Relaxed structures from a DFT study of acetone adsorbed on bare Mo(110)

They can include metastable forms and reference structures, such as a clean host or a free molecule. Learned potentials proposed many of the starting structures, and made any amorphous part.

A slab (C3H6Mo64O), relaxed in r2SCAN+rVV10 with the first 32 atoms held:
74
Lattice="10.8912 0 0 -3.6304 10.2683 0 0 0 28" pbc="T T F"
Mo 0.908 1.284 5
Mo 3.63 1.284 5
Mo 6.353 1.284 5
Mo 9.076 1.284 5
Mo 0 3.851 5
Mo 2.723 3.851 5
Mo 5.446 3.851 5
Mo 8.168 3.851 5
Mo -0.908 6.418 5
Mo 1.815 6.418 5
Mo 4.538 6.418 5
Mo 7.261 6.418 5
Mo -1.815 8.985 5
Mo 0.908 8.985 5
Mo 3.63 8.985 5
Mo 6.353 8.985 5
Mo 0 0 7.223
Mo 2.723 0 7.223
Mo 5.446 0 7.223
Mo 8.168 0 7.223
Mo -0.908 2.567 7.223
Mo 1.815 2.567 7.223
Mo 4.538 2.567 7.223
Mo 7.261 2.567 7.223
Mo -1.815 5.134 7.223
Mo 0.908 5.134 7.223
Mo 3.63 5.134 7.223
Mo 6.353 5.134 7.223
Mo -2.723 7.701 7.223
Mo 0 7.701 7.223
Mo 2.723 7.701 7.223
Mo 5.446 7.701 7.223
Mo 6.354 1.286 9.446
Mo 2.706 3.844 9.434
Mo 8.172 3.848 9.438
Mo 0.91 8.983 9.447
Mo 6.362 9.001 9.424
Mo 0.907 1.285 9.459
Mo 3.629 1.287 9.457
Mo 9.073 1.285 9.459
Mo 0.003 3.852 9.457
Mo 5.442 3.857 9.469
Mo -0.91 6.418 9.452
Mo 1.816 6.418 9.464
Mo 4.53 6.406 9.454
Mo 7.242 6.422 9.469
Mo -1.819 8.983 9.454
Mo 3.644 8.98 9.467
Mo 2.709 0.006 11.584
Mo 5.445 0.016 11.591
Mo 8.169 0.003 11.581
Mo -0.907 2.578 11.586
Mo 1.817 2.579 11.59
Mo 4.535 2.55 11.572
Mo 7.249 2.581 11.593
Mo 0.943 5.128 11.588
Mo 6.436 5.078 11.629
Mo 9.06 5.141 11.584
Mo 3.605 5.154 11.63
Mo -0.014 7.699 11.587
Mo 8.157 7.713 11.583
Mo 2.634 7.772 11.613
Mo 7.257 10.267 11.579
Mo 5.441 7.721 11.695
O 5.04 5.944 13.006
C 5.076 7.189 13.772
H 2.865 7.354 13.763
H 7.155 6.874 14.28
C 3.75 7.431 14.434
C 6.218 7.181 14.754
H 3.73 8.425 14.88
H 3.551 6.681 15.212
H 6.358 8.185 15.157
H 6.014 6.494 15.587

A slab (C3H6Mo64O), relaxed in r2SCAN+rVV10 with the first 32 atoms held:
74
Lattice="10.8912 0 0 -3.6304 10.2683 0 0 0 28" pbc="T T F"
Mo 0.908 1.284 5
Mo 3.63 1.284 5
Mo 6.353 1.284 5
Mo 9.076 1.284 5
Mo 0 3.851 5
Mo 2.723 3.851 5
Mo 5.446 3.851 5
Mo 8.168 3.851 5
Mo -0.908 6.418 5
Mo 1.815 6.418 5
Mo 4.538 6.418 5
Mo 7.261 6.418 5
Mo -1.815 8.985 5
Mo 0.908 8.985 5
Mo 3.63 8.985 5
Mo 6.353 8.985 5
Mo 0 0 7.223
Mo 2.723 0 7.223
Mo 5.446 0 7.223
Mo 8.168 0 7.223
Mo -0.908 2.567 7.223
Mo 1.815 2.567 7.223
Mo 4.538 2.567 7.223
Mo 7.261 2.567 7.223
Mo -1.815 5.134 7.223
Mo 0.908 5.134 7.223
Mo 3.63 5.134 7.223
Mo 6.353 5.134 7.223
Mo -2.723 7.701 7.223
Mo 0 7.701 7.223
Mo 2.723 7.701 7.223
Mo 5.446 7.701 7.223
Mo 5.439 3.852 9.45
Mo -0.912 6.421 9.441
Mo 7.266 6.414 9.44
Mo 0.914 8.983 9.45
Mo 0.908 1.284 9.457
Mo 3.632 1.283 9.453
Mo 6.352 1.284 9.453
Mo 9.076 1.283 9.457
Mo 2.727 3.84 9.451
Mo 8.17 3.848 9.45
Mo -0.001 3.852 9.457
Mo 1.825 6.418 9.466
Mo 4.529 6.418 9.465
Mo -1.816 8.987 9.45
Mo 3.626 8.994 9.452
Mo 6.355 8.983 9.457
Mo 0.865 5.112 11.548
Mo 5.49 7.724 11.546
Mo 0 0.015 11.592
Mo 2.729 0 11.587
Mo 8.165 0.005 11.592
Mo 1.82 2.563 11.592
Mo 4.526 2.593 11.591
Mo 7.255 2.566 11.587
Mo 9.985 2.552 11.592
Mo 6.373 5.135 11.583
Mo 9.061 5.139 11.591
Mo -2.708 7.696 11.591
Mo -0.017 7.7 11.584
Mo 1.827 10.243 11.591
Mo 3.695 5.129 11.653
Mo 2.659 7.709 11.653
O 3.198 6.428 13.347
C 3.24 6.445 14.612
H 3.181 4.355 14.91
H 3.428 8.524 14.912
H 4.775 5.06 15.004
H 1.79 7.926 15.003
C 3.727 5.228 15.29
C 2.824 7.687 15.291
H 3.645 5.288 16.372
H 2.906 7.622 16.372

A slab (C3H6Mo64O), relaxed in rev-vdW-DF2 with the first 32 atoms held:
74
Lattice="10.9054 0 0 -3.6351 10.2817 0 0 0 28.0364" pbc="T T F"
Mo 0.909 1.286 5.007
Mo 3.635 1.286 5.007
Mo 6.361 1.286 5.007
Mo 9.088 1.286 5.007
Mo 0 3.856 5.007
Mo 2.727 3.856 5.007
Mo 5.453 3.856 5.007
Mo 8.179 3.856 5.007
Mo -0.909 6.426 5.007
Mo 1.817 6.426 5.007
Mo 4.544 6.426 5.007
Mo 7.27 6.426 5.007
Mo -1.817 8.997 5.007
Mo 0.909 8.997 5.007
Mo 3.635 8.997 5.007
Mo 6.361 8.997 5.007
Mo 0 0 7.232
Mo 2.727 0 7.232
Mo 5.453 0 7.232
Mo 8.179 0 7.232
Mo -0.909 2.57 7.232
Mo 1.817 2.57 7.232
Mo 4.544 2.57 7.232
Mo 7.27 2.57 7.232
Mo -1.817 5.141 7.232
Mo 0.909 5.141 7.232
Mo 3.635 5.141 7.232
Mo 6.361 5.141 7.232
Mo -2.727 7.711 7.232
Mo 0 7.711 7.232
Mo 2.727 7.711 7.232
Mo 5.453 7.711 7.232
Mo 2.71 3.851 9.444
Mo 8.183 3.853 9.449
Mo 6.368 9.011 9.435
Mo 0.908 1.286 9.47
Mo 3.633 1.289 9.467
Mo 6.362 1.288 9.457
Mo 9.085 1.286 9.468
Mo 0.003 3.857 9.467
Mo 5.448 3.862 9.481
Mo -0.911 6.426 9.461
Mo 1.818 6.425 9.475
Mo 4.537 6.416 9.465
Mo 7.25 6.431 9.481
Mo -1.821 8.995 9.465
Mo 0.91 8.996 9.456
Mo 3.65 8.992 9.477
Mo 2.715 0.005 11.598
Mo 5.449 0.016 11.605
Mo 8.181 0.003 11.594
Mo 10.9 -0.001 11.594
Mo -0.91 2.583 11.598
Mo 1.82 2.582 11.602
Mo 4.538 2.553 11.586
Mo 7.262 2.579 11.607
Mo 0.943 5.136 11.603
Mo 6.447 5.081 11.64
Mo 9.076 5.146 11.597
Mo 3.607 5.166 11.644
Mo -0.017 7.71 11.602
Mo 8.168 7.726 11.596
Mo 2.64 7.781 11.618
Mo 5.445 7.731 11.71
O 5.056 5.937 13.028
C 5.115 7.182 13.802
H 2.904 7.383 13.798
H 7.209 6.846 14.281
C 3.794 7.443 14.476
C 6.274 7.16 14.772
H 3.79 8.444 14.927
H 6.429 8.169 15.181
H 3.587 6.689 15.262
H 6.074 6.467 15.612

A slab (C3H6Mo64O), relaxed in vdW-DF2 with the first 32 atoms held:
74
Lattice="11.1831 0 0 -3.7277 10.5435 0 0 0 28.7504" pbc="T T F"
Mo 0.932 1.318 5.134
Mo 3.727 1.318 5.134
Mo 6.523 1.318 5.134
Mo 9.319 1.318 5.134
Mo 0 3.954 5.134
Mo 2.796 3.954 5.134
Mo 5.592 3.954 5.134
Mo 8.387 3.954 5.134
Mo -0.932 6.59 5.134
Mo 1.864 6.59 5.134
Mo 4.66 6.59 5.134
Mo 7.456 6.59 5.134
Mo -1.864 9.226 5.134
Mo 0.932 9.226 5.134
Mo 3.727 9.226 5.134
Mo 6.523 9.226 5.134
Mo 0 0 7.417
Mo 2.796 0 7.417
Mo 5.592 0 7.417
Mo 8.387 0 7.417
Mo -0.932 2.636 7.417
Mo 1.864 2.636 7.417
Mo 4.66 2.636 7.417
Mo 7.456 2.636 7.417
Mo -1.864 5.272 7.417
Mo 0.932 5.272 7.417
Mo 3.727 5.272 7.417
Mo 6.523 5.272 7.417
Mo -2.796 7.907 7.417
Mo 0 7.907 7.417
Mo 2.796 7.907 7.417
Mo 5.592 7.907 7.417
Mo 0.933 1.321 9.712
Mo 3.725 1.323 9.712
Mo 6.525 1.319 9.702
Mo 9.317 1.319 9.711
Mo 0.002 3.954 9.71
Mo 2.78 3.954 9.689
Mo 5.588 3.96 9.729
Mo 8.392 3.951 9.688
Mo -0.934 6.589 9.706
Mo 1.863 6.588 9.715
Mo 4.654 6.581 9.719
Mo 7.427 6.599 9.731
Mo -1.868 9.224 9.709
Mo 0.93 9.227 9.696
Mo 3.747 9.218 9.722
Mo 6.527 9.242 9.677
Mo 2.782 0.003 11.894
Mo 5.587 0.019 11.903
Mo 11.18 0.003 11.893
Mo 1.867 2.647 11.9
Mo 4.645 2.612 11.879
Mo 7.447 2.645 11.905
Mo 10.245 2.649 11.893
Mo 6.629 5.188 11.94
Mo 0.981 5.261 11.9
Mo 9.305 5.275 11.892
Mo -0.018 7.908 11.898
Mo 8.368 7.931 11.886
Mo 2.693 7.983 11.892
Mo 4.673 10.53 11.892
Mo 3.683 5.304 11.956
Mo 5.601 7.95 12.061
O 5.201 6.06 13.356
C 5.334 7.302 14.192
H 3.15 7.629 14.284
H 7.43 6.873 14.644
C 4.035 7.568 14.938
C 6.512 7.175 15.151
H 4.105 8.519 15.469
H 6.693 8.141 15.627
H 3.829 6.77 15.666
H 6.298 6.438 15.938
